Relaxed surfaces of Nb7Pt12Pd4Au4 (C2/m)

Miller indices refer to the conventional cell with roughly a = 9.0 Å, b = 4.0 Å, c = 24.2 Å, beta = 92.1°. A slab's termination, or an adsorbate's site, needn't be the most stable one. Unless it was free, the lattice is the bulk crystal's, which may come from another functional.

A (001) slab (4 Au, 7 Nb, 4 Pd and 12 Pt atoms), relaxed in r2SCAN:
27
Lattice="3.9407 0 0 -1.9704 4.4798 0 0 0 38.1018" pbc="T T F"
Au 1.97 3.51 7.551
Au 1.97 0.833 8.251
Pd 0 2.637 9.293
Nb 1.97 4.468 10.157
Pt 1.97 1.769 11.02
Pd 0 3.595 11.886
Pt 0 0.877 12.766
Nb 1.97 2.626 13.641
Pt 0 4.438 14.55
Pt 0 1.826 15.452
Nb 1.97 3.6 16.397
Pt 1.97 0.888 17.263
Pt 0 2.717 18.15
Nb 0 0 19.051
Pt 1.97 1.763 19.952
Pt 0 3.592 20.839
Nb 0 0.88 21.705
Pt 1.97 2.653 22.65
Pt 1.97 0.042 23.551
Nb 0 1.854 24.461
Pt 1.97 3.603 25.336
Pd 1.97 0.885 26.216
Pt 0 2.711 27.082
Nb 0 0.011 27.945
Pd 1.97 1.843 28.809
Au 0 3.647 29.851
Au 0 0.97 30.551

A (001) slab (4 Au, 7 Nb, 4 Pd and 12 Pt atoms), relaxed in RPBE:
27
Lattice="3.9862 0 0 -1.9931 4.5342 0 0 0 38.4022" pbc="T T F"
Au 1.993 3.553 7.538
Au 1.993 0.842 8.28
Pd 0 2.672 9.335
Nb 1.993 4.516 10.208
Pt 1.993 1.785 11.084
Pd 0 3.633 11.96
Pt 0 0.882 12.849
Nb 1.993 2.649 13.738
Pt 0 4.483 14.657
Pt 0 1.846 15.562
Nb 1.993 3.638 16.518
Pt 1.993 0.892 17.395
Pt 0 2.751 18.289
Nb 0 0 19.201
Pt 1.993 1.783 20.113
Pt 0 3.642 21.007
Nb 0 0.896 21.884
Pt 1.993 2.688 22.84
Pt 1.993 0.051 23.745
Nb 0 1.885 24.664
Pt 1.993 3.652 25.553
Pd 1.993 0.901 26.442
Pt 0 2.749 27.318
Nb 0 0.018 28.194
Pd 1.993 1.863 29.068
Au 0 3.692 30.123
Au 0 0.981 30.864

A (001) slab with H added as an adsorbate (12 Au, 1 H, 21 Nb, 12 Pd and 36 Pt atoms), relaxed in RPBE with the first 42 atoms held:
82
Lattice="-5.9793 4.5342 0 -5.9793 -4.5342 0 0 0 38.4022" pbc="T T F"
Au -7.972 -0.981 6.288
Au -3.986 -0.981 6.288
Au -5.979 3.553 6.288
Au -9.965 0.842 7.03
Au -5.979 0.842 7.03
Au -1.993 0.842 7.03
Pd -5.979 -1.863 8.085
Pd -7.972 2.672 8.085
Pd -3.986 2.672 8.085
Nb -7.972 -0.018 8.958
Nb -3.986 -0.018 8.958
Nb -5.979 4.516 8.958
Pt -7.972 -2.749 9.834
Pt -3.986 -2.749 9.834
Pt -5.979 1.785 9.834
Pd -9.965 -0.901 10.71
Pd -5.979 -0.901 10.71
Pd -1.993 -0.901 10.71
Pt -5.979 -3.652 11.599
Pt -7.972 0.882 11.599
Pt -3.986 0.882 11.599
Nb -7.972 -1.885 12.488
Nb -3.986 -1.885 12.488
Nb -5.979 2.649 12.488
Pt -9.965 -0.051 13.407
Pt -5.979 -0.051 13.407
Pt -1.993 -0.051 13.407
Pt -5.979 -2.688 14.312
Pt -7.972 1.846 14.312
Pt -3.986 1.846 14.312
Nb -7.972 -0.896 15.268
Nb -3.986 -0.896 15.268
Nb -5.979 3.638 15.268
Pt -9.965 0.892 16.145
Pt -5.979 0.892 16.145
Pt -1.993 0.892 16.145
Pt -5.979 -1.783 17.039
Pt -7.972 2.751 17.039
Pt -3.986 2.751 17.039
Nb -7.972 0 17.951
Nb -3.986 0 17.951
Nb 0 0 17.951
Pt -7.972 -2.755 18.862
Pt -3.986 -2.755 18.864
Pt -5.979 1.779 18.862
Pt -9.965 -0.896 19.753
Pt -5.978 -0.896 19.755
Pt -1.993 -0.895 19.756
Nb -5.979 -3.642 20.634
Nb -7.973 0.892 20.63
Nb -3.985 0.892 20.632
Pt -7.972 -1.853 21.589
Pt -3.986 -1.849 21.595
Pt -5.978 2.683 21.589
Pt -9.964 0.045 22.489
Pt -5.978 0.045 22.497
Pt -1.994 0.045 22.501
Nb -5.975 -2.655 23.404
Nb -7.97 1.881 23.401
Nb -3.984 1.881 23.405
Pt -7.967 -0.891 24.301
Pt -3.987 -0.877 24.319
Pt -5.979 3.646 24.302
Pd -9.971 0.897 25.183
Pd -5.982 0.894 25.194
Pd -1.982 0.903 25.206
Pt -5.976 -1.776 26.1
Pt -7.975 2.734 26.057
Pt -3.985 2.745 26.063
Nb -5.975 -4.524 26.936
Nb -7.994 0.011 26.919
Nb -3.973 0.014 26.929
Pd -7.991 -2.68 27.841
Pd -3.98 -2.684 27.812
Pd -5.971 1.855 27.802
Au -1.952 -0.854 28.849
Au -9.966 -0.87 28.877
Au -5.996 -0.857 28.889
Au -5.955 -3.568 29.614
Au -8.013 0.982 29.602
Au -3.921 0.972 29.652
H -5.057 -0.148 30.321

A (001) slab with H added as an adsorbate (12 Au, 1 H, 21 Nb, 12 Pd and 36 Pt atoms), relaxed in RPBE with the first 42 atoms held:
82
Lattice="-5.9793 4.5342 0 -5.9793 -4.5342 0 0 0 38.4022" pbc="T T F"
Au -7.972 -0.981 6.288
Au -3.986 -0.981 6.288
Au -5.979 3.553 6.288
Au -9.965 0.842 7.03
Au -5.979 0.842 7.03
Au -1.993 0.842 7.03
Pd -5.979 -1.863 8.085
Pd -7.972 2.672 8.085
Pd -3.986 2.672 8.085
Nb -7.972 -0.018 8.958
Nb -3.986 -0.018 8.958
Nb -5.979 4.516 8.958
Pt -7.972 -2.749 9.834
Pt -3.986 -2.749 9.834
Pt -5.979 1.785 9.834
Pd -9.965 -0.901 10.71
Pd -5.979 -0.901 10.71
Pd -1.993 -0.901 10.71
Pt -5.979 -3.652 11.599
Pt -7.972 0.882 11.599
Pt -3.986 0.882 11.599
Nb -7.972 -1.885 12.488
Nb -3.986 -1.885 12.488
Nb -5.979 2.649 12.488
Pt -9.965 -0.051 13.407
Pt -5.979 -0.051 13.407
Pt -1.993 -0.051 13.407
Pt -5.979 -2.688 14.312
Pt -7.972 1.846 14.312
Pt -3.986 1.846 14.312
Nb -7.972 -0.896 15.268
Nb -3.986 -0.896 15.268
Nb -5.979 3.638 15.268
Pt -9.965 0.892 16.145
Pt -5.979 0.892 16.145
Pt -1.993 0.892 16.145
Pt -5.979 -1.783 17.039
Pt -7.972 2.751 17.039
Pt -3.986 2.751 17.039
Nb -7.972 0 17.951
Nb -3.986 0 17.951
Nb 0 0 17.951
Pt -7.972 -2.755 18.863
Pt -3.986 -2.755 18.862
Pt -5.979 1.779 18.863
Pt -9.964 -0.895 19.756
Pt -5.979 -0.896 19.754
Pt -1.993 -0.896 19.755
Nb -5.978 -3.644 20.631
Nb -7.973 0.893 20.632
Nb -3.986 0.891 20.629
Pt -3.987 -1.852 21.59
Pt -7.971 -1.85 21.592
Pt -5.978 2.683 21.588
Pt -9.965 0.049 22.507
Pt -5.978 0.046 22.496
Pt -1.992 0.044 22.496
Nb -5.978 -2.657 23.401
Nb -7.975 1.877 23.4
Nb -3.986 1.88 23.398
Pt -7.971 -0.886 24.306
Pt -3.988 -0.895 24.304
Pt -5.975 3.65 24.302
Pd -9.96 0.903 25.234
Pd -5.979 0.893 25.194
Pd -1.993 0.895 25.191
Pt -5.977 -1.795 26.084
Pt -7.972 2.746 26.066
Pt -3.984 2.741 26.061
Nb -7.959 -0.007 26.922
Nb -3.99 0.019 26.92
Nb -0.005 -0.005 26.928
Pd -7.981 -2.695 27.815
Pd -5.979 1.855 27.809
Pd -3.988 -2.65 27.88
Au -9.96 -0.856 28.848
Au -6.002 -0.862 28.879
Au -2.004 -0.827 28.893
H -3.235 -2.346 29.493
Au -6.007 -3.592 29.61
Au -7.896 0.923 29.648
Au -4.016 0.98 29.615

A (001) slab with OH added as an adsorbate (12 Au, 1 H, 21 Nb, 1 O, 12 Pd and 36 Pt atoms), relaxed in RPBE with the first 42 atoms held:
83
Lattice="-5.9793 4.5342 0 -5.9793 -4.5342 0 0 0 38.4022" pbc="T T F"
Au -7.972 -0.981 6.288
Au -3.986 -0.981 6.288
Au -5.979 3.553 6.288
Au -9.965 0.842 7.03
Au -5.979 0.842 7.03
Au -1.993 0.842 7.03
Pd -5.979 -1.863 8.085
Pd -7.972 2.672 8.085
Pd -3.986 2.672 8.085
Nb -7.972 -0.018 8.958
Nb -3.986 -0.018 8.958
Nb -5.979 4.516 8.958
Pt -7.972 -2.749 9.834
Pt -3.986 -2.749 9.834
Pt -5.979 1.785 9.834
Pd -9.965 -0.901 10.71
Pd -5.979 -0.901 10.71
Pd -1.993 -0.901 10.71
Pt -5.979 -3.652 11.599
Pt -7.972 0.882 11.599
Pt -3.986 0.882 11.599
Nb -7.972 -1.885 12.488
Nb -3.986 -1.885 12.488
Nb -5.979 2.649 12.488
Pt -9.965 -0.051 13.407
Pt -5.979 -0.051 13.407
Pt -1.993 -0.051 13.407
Pt -5.979 -2.688 14.312
Pt -7.972 1.846 14.312
Pt -3.986 1.846 14.312
Nb -7.972 -0.896 15.268
Nb -3.986 -0.896 15.268
Nb -5.979 3.638 15.268
Pt -9.965 0.892 16.145
Pt -5.979 0.892 16.145
Pt -1.993 0.892 16.145
Pt -5.979 -1.783 17.039
Pt -7.972 2.751 17.039
Pt -3.986 2.751 17.039
Nb -7.972 0 17.951
Nb -3.986 0 17.951
Nb 0 0 17.951
Pt -7.972 -2.756 18.862
Pt -3.985 -2.756 18.863
Pt -5.98 1.778 18.863
Pt -9.966 -0.895 19.755
Pt -5.978 -0.896 19.755
Pt -1.993 -0.896 19.755
Nb -5.979 -3.642 20.632
Nb -7.972 0.891 20.633
Nb -3.986 0.892 20.632
Pt -7.972 -1.853 21.582
Pt -3.985 -1.85 21.588
Pt -5.979 2.684 21.588
Pt -9.965 0.049 22.491
Pt -5.979 0.048 22.489
Pt -1.993 0.047 22.492
Nb -5.975 -2.651 23.412
Nb -7.972 1.882 23.416
Nb -3.99 1.884 23.412
Pt -7.972 -0.891 24.282
Pt -3.985 -0.88 24.299
Pt -5.979 3.656 24.299
Pd -9.959 0.902 25.18
Pd -5.984 0.901 25.176
Pd -1.992 0.909 25.179
Pt -5.978 -1.781 26.058
Pt -7.973 2.756 26.063
Pt -3.986 2.752 26.056
Nb -5.998 -4.518 26.947
Nb -3.963 0.016 26.947
Nb -7.973 0.017 26.966
Pd -7.972 -2.672 27.812
Pd -3.986 -2.679 27.801
Pd -5.98 1.856 27.792
Au -9.97 -0.84 28.849
Au -5.975 -0.84 28.848
Au -1.996 -0.827 28.918
Au -5.959 -3.529 29.609
Au -7.971 0.938 29.636
Au -4.011 1.008 29.603
O -7.834 2.61 31.083
H -2.738 -1.812 31.475

A (001) slab with OH added as an adsorbate (12 Au, 1 H, 21 Nb, 1 O, 12 Pd and 36 Pt atoms), relaxed in RPBE with the first 42 atoms held:
83
Lattice="-5.9793 4.5342 0 -5.9793 -4.5342 0 0 0 38.4022" pbc="T T F"
Au -7.972 -0.981 6.288
Au -3.986 -0.981 6.288
Au -5.979 3.553 6.288
Au -9.965 0.842 7.03
Au -5.979 0.842 7.03
Au -1.993 0.842 7.03
Pd -5.979 -1.863 8.085
Pd -7.972 2.672 8.085
Pd -3.986 2.672 8.085
Nb -7.972 -0.018 8.958
Nb -3.986 -0.018 8.958
Nb -5.979 4.516 8.958
Pt -7.972 -2.749 9.834
Pt -3.986 -2.749 9.834
Pt -5.979 1.785 9.834
Pd -9.965 -0.901 10.71
Pd -5.979 -0.901 10.71
Pd -1.993 -0.901 10.71
Pt -5.979 -3.652 11.599
Pt -7.972 0.882 11.599
Pt -3.986 0.882 11.599
Nb -7.972 -1.885 12.488
Nb -3.986 -1.885 12.488
Nb -5.979 2.649 12.488
Pt -9.965 -0.051 13.407
Pt -5.979 -0.051 13.407
Pt -1.993 -0.051 13.407
Pt -5.979 -2.688 14.312
Pt -7.972 1.846 14.312
Pt -3.986 1.846 14.312
Nb -7.972 -0.896 15.268
Nb -3.986 -0.896 15.268
Nb -5.979 3.638 15.268
Pt -9.965 0.892 16.145
Pt -5.979 0.892 16.145
Pt -1.993 0.892 16.145
Pt -5.979 -1.783 17.039
Pt -7.972 2.751 17.039
Pt -3.986 2.751 17.039
Nb -7.972 0 17.951
Nb -3.986 0 17.951
Nb 0 0 17.951
Pt -7.973 -2.756 18.862
Pt -3.986 -2.756 18.862
Pt -5.979 1.778 18.864
Pt -9.965 -0.896 19.756
Pt -5.979 -0.897 19.755
Pt -1.994 -0.896 19.756
Nb -5.979 -3.644 20.633
Nb -7.972 0.891 20.636
Nb -3.986 0.891 20.636
Pt -7.972 -1.854 21.587
Pt -3.986 -1.854 21.587
Pt -5.979 2.679 21.586
Pt -9.966 0.043 22.492
Pt -5.979 0.042 22.492
Pt -1.993 0.043 22.492
Nb -5.979 -2.662 23.406
Nb -7.975 1.878 23.416
Nb -3.984 1.878 23.416
Pt -7.973 -0.889 24.298
Pt -3.986 -0.889 24.298
Pt -5.979 3.637 24.292
Pd -9.97 0.885 25.189
Pd -5.979 0.896 25.184
Pd -1.989 0.885 25.189
Pt -5.979 -1.79 26.055
Pt -7.98 2.732 26.068
Pt -3.978 2.732 26.068
Nb -7.969 0.008 26.942
Nb -3.99 0.008 26.942
Nb -5.979 -4.5 26.968
Pd -7.94 -2.701 27.818
Pd -4.019 -2.701 27.818
Pd -5.979 1.868 27.806
Au -5.979 -0.858 28.863
Au -9.95 -0.849 28.854
Au -2.008 -0.849 28.854
Au -7.965 0.977 29.6
Au -3.993 0.977 29.6
Au -5.979 -3.568 29.74
O -5.979 -3.427 31.809
H -5.979 -2.493 32.086
